Relaxed surfaces of Ir3W (P63/mmc)

Miller indices refer to the conventional cell with roughly a = 5.5 Å, c = 4.4 Å. A slab's termination, or an adsorbate's site, needn't be the most stable one. Unless it was free, the lattice is the bulk crystal's, which may come from another functional.

A (0001) slab (12 Ir and 4 W atoms), relaxed in r2SCAN:
16
Lattice="5.5079 0 0 -2.754 4.77 0 0 0 21.3359" pbc="T T F"
Ir 0 1.649 7.413
Ir -1.326 3.945 7.413
Ir 1.326 3.945 7.413
W 2.754 1.59 7.466
W 0 3.18 9.535
Ir 1.359 0.785 9.56
Ir 4.149 0.785 9.56
Ir 2.754 3.201 9.56
Ir 0 1.569 11.776
W 2.754 1.59 11.801
Ir -1.395 3.985 11.776
Ir 1.395 3.985 11.776
Ir 1.428 0.825 13.923
Ir 4.08 0.825 13.923
Ir 2.754 3.121 13.923
W 0 3.18 13.87

A (0001) slab with H2O added as an adsorbate (2 H, 36 Ir, 1 O and 12 W atoms), relaxed in r2SCAN with the first 24 atoms held:
51
Lattice="0 9.54 0 -8.2619 4.77 0 0 0 21.3359" pbc="T T F"
W -2.754 1.59 6.216
Ir 0 1.649 6.163
Ir -6.833 3.945 6.163
Ir -4.182 3.945 6.163
Ir -1.326 3.945 6.163
W -5.508 6.36 6.216
Ir -2.754 6.419 6.163
W 0 6.36 6.216
Ir -6.936 8.715 6.163
Ir -4.08 8.715 6.163
Ir -1.428 8.715 6.163
Ir -5.508 11.189 6.163
Ir -1.359 0.785 8.31
W -5.508 3.18 8.285
Ir -2.754 3.201 8.31
W 0 3.18 8.285
Ir -6.903 5.555 8.31
Ir -4.113 5.555 8.31
Ir -1.395 5.555 8.31
Ir -5.508 7.971 8.31
W -2.754 7.95 8.285
Ir 0 7.971 8.31
Ir -6.867 10.325 8.31
Ir -4.149 10.325 8.31
W -2.752 1.591 10.548
Ir 0.001 1.578 10.531
Ir -6.904 3.986 10.522
Ir -4.11 3.987 10.524
Ir -1.387 3.981 10.531
Ir -2.753 6.338 10.523
W -5.509 6.36 10.55
W 0 6.358 10.55
Ir -6.878 8.749 10.535
Ir -4.15 8.757 10.522
Ir -1.356 8.757 10.524
Ir -5.507 11.107 10.522
W -5.506 3.18 12.619
W -2.753 7.951 12.619
Ir -2.769 3.115 12.664
W -0.003 3.178 12.693
Ir -6.82 5.584 12.666
Ir -4.176 5.59 12.669
Ir -1.328 5.611 12.666
Ir -5.483 7.885 12.665
Ir -0.001 7.898 12.669
Ir -6.928 10.388 12.665
Ir -4.084 10.361 12.668
Ir -1.441 10.354 12.664
O -8.168 8.002 14.937
H -7.318 7.592 15.161
H -8.095 8.942 15.163

A (0001) slab with NH3 added as an adsorbate (3 H, 36 Ir, 1 N and 12 W atoms), relaxed in r2SCAN with the first 24 atoms held:
52
Lattice="0 9.54 0 -8.2619 4.77 0 0 0 21.3359" pbc="T T F"
W -2.754 1.59 6.216
Ir 0 1.649 6.163
Ir -6.833 3.945 6.163
Ir -4.182 3.945 6.163
Ir -1.326 3.945 6.163
W -5.508 6.36 6.216
Ir -2.754 6.419 6.163
W 0 6.36 6.216
Ir -6.936 8.715 6.163
Ir -4.08 8.715 6.163
Ir -1.428 8.715 6.163
Ir -5.508 11.189 6.163
Ir -1.359 0.785 8.31
W -5.508 3.18 8.285
Ir -2.754 3.201 8.31
W 0 3.18 8.285
Ir -6.903 5.555 8.31
Ir -4.113 5.555 8.31
Ir -1.395 5.555 8.31
Ir -5.508 7.971 8.31
W -2.754 7.95 8.285
Ir 0 7.971 8.31
Ir -6.867 10.325 8.31
Ir -4.149 10.325 8.31
W -2.756 1.591 10.547
Ir 0 1.567 10.523
Ir -6.893 3.98 10.53
Ir -4.122 3.98 10.529
Ir -1.397 3.986 10.523
Ir -2.754 6.337 10.523
W -5.508 6.357 10.547
Ir -6.865 8.757 10.523
Ir -4.151 8.757 10.523
Ir -1.357 8.756 10.523
W -8.26 11.131 10.547
Ir -5.508 11.12 10.53
W 0 3.18 12.62
W -2.754 7.95 12.62
Ir -1.422 0.821 12.668
Ir -2.734 3.114 12.664
W -5.508 3.18 12.713
Ir -6.838 5.615 12.664
Ir -4.178 5.614 12.664
Ir -1.332 5.591 12.668
Ir -5.508 7.898 12.667
Ir -0.019 7.884 12.664
Ir -6.952 10.351 12.664
Ir -4.064 10.351 12.664
N -5.509 12.718 14.956
H -4.681 3.646 15.308
H -6.331 3.66 15.306
H -5.518 11.764 15.305

A (0001) slab with NH3 added as an adsorbate (3 H, 36 Ir, 1 N and 12 W atoms), relaxed in r2SCAN with the first 24 atoms held:
52
Lattice="0 9.54 0 -8.2619 4.77 0 0 0 21.3359" pbc="T T F"
W -2.754 1.59 6.216
Ir 0 1.649 6.163
Ir -6.833 3.945 6.163
Ir -4.182 3.945 6.163
Ir -1.326 3.945 6.163
W -5.508 6.36 6.216
Ir -2.754 6.419 6.163
W 0 6.36 6.216
Ir -6.936 8.715 6.163
Ir -4.08 8.715 6.163
Ir -1.428 8.715 6.163
Ir -5.508 11.189 6.163
Ir -1.359 0.785 8.31
W -5.508 3.18 8.285
Ir -2.754 3.201 8.31
W 0 3.18 8.285
Ir -6.903 5.555 8.31
Ir -4.113 5.555 8.31
Ir -1.395 5.555 8.31
Ir -5.508 7.971 8.31
W -2.754 7.95 8.285
Ir 0 7.971 8.31
Ir -6.867 10.325 8.31
Ir -4.149 10.325 8.31
Ir -6.902 3.987 10.517
Ir -4.121 3.978 10.523
Ir -1.395 3.984 10.517
Ir -8.26 6.349 10.523
Ir -2.754 6.339 10.521
Ir -6.874 8.763 10.545
Ir -4.15 8.756 10.521
Ir -1.359 8.756 10.521
Ir -5.518 11.111 10.545
W -5.506 6.362 10.555
W -8.259 11.129 10.574
W -2.754 11.127 10.555
W -5.503 3.208 12.611
W -0.022 3.162 12.611
W -2.75 7.948 12.621
Ir -1.416 0.819 12.67
Ir -2.749 3.12 12.672
Ir -6.831 5.59 12.672
Ir -4.172 5.587 12.67
Ir -1.349 5.592 12.666
Ir -5.493 7.878 12.672
Ir -0.009 7.912 12.665
Ir -6.876 10.33 12.745
Ir -4.061 10.358 12.672
N -6.946 10.372 14.919
H -7.799 10.849 15.194
H -6.948 9.431 15.299
H -6.146 10.867 15.3
